Relaxed point defects in BaPtAl6 (Imm2)

Each is one defect in a periodic cell, named by the atoms that it adds and removes. Nearby atoms may have rearranged, and its site needn't be the most stable one. Unless it was free, the lattice is the bulk crystal's, which may come from another functional.

One Ba vacancy (Al48Ba7Pt8), relaxed in r2SCAN:
63
Lattice="-8.5104 7.4 0 0 -7.4 -10.2612 -17.0208 -14.8001 -20.5225" pbc="T T T"
Al -19.157 -14.8 -25.75
Ba -14.88 -18.465 -25.705
Al -17.021 -16.093 -24.068
Al -21.286 -13.496 -24.132
Al -17.021 -13.507 -24.068
Pt -19.161 -14.8 -23.356
Pt -14.88 -14.8 -23.356
Al -21.276 -11.1 -23.122
Al -19.047 -12.61 -22.05
Al -14.995 -12.61 -22.05
Al -19.156 -9.662 -22.128
Al -23.505 -9.59 -22.05
Ba -12.8 -14.8 -20.576
Al -21.276 -11.1 -20.618
Al -17.021 -11.117 -20.605
Al -14.939 -12.402 -19.058
Al -10.648 -12.406 -19.023
Al -19.158 -9.794 -19.023
Al -14.883 -9.794 -19.023
Pt -12.766 -11.1 -18.225
Pt -17.021 -11.047 -18.199
Al -19.176 -7.4 -18.006
Al -14.866 -7.4 -18.006
Al -12.709 -8.823 -17.051
Al -21.333 -5.977 -17.051
Al -17.021 -8.813 -16.985
Al -17.021 -5.988 -16.985
Al -14.884 -7.4 -15.489
Al -10.652 -7.4 -15.536
Ba -10.651 -11.136 -15.444
Ba -6.37 -11.136 -15.444
Al -12.755 -8.704 -13.871
Al -8.51 -8.705 -13.92
Al -12.755 -6.096 -13.871
Al -8.51 -6.095 -13.92
Pt -10.633 -7.4 -13.11
Pt -6.388 -7.4 -13.11
Al -17.021 -3.683 -12.871
Al -12.766 -3.7 -12.861
Al -10.646 -5.138 -11.867
Al -6.375 -5.138 -11.867
Al -14.885 -2.262 -11.867
Al -10.537 -2.19 -11.789
Al -12.766 -3.7 -10.357
Ba -8.51 -7.4 -10.311
Ba -4.221 -7.4 -10.314
Al -8.51 -3.683 -10.344
Al -6.373 -5.006 -8.762
Al -2.082 -5.002 -8.797
Al -10.592 -2.398 -8.797
Al -6.429 -2.398 -8.797
Pt -4.255 -3.7 -7.964
Pt -8.51 -3.753 -7.938
Al -10.491 0 -7.856
Al -6.53 0 -7.856
Al -4.312 -1.423 -6.79
Al -12.709 1.423 -6.79
Al -8.51 -1.488 -6.721
Al -8.51 1.488 -6.721
Al -6.369 0 -5.275
Ba -2.14 -3.665 -5.182
Al -4.265 -1.304 -3.61
Al -8.51 3.683 -2.61
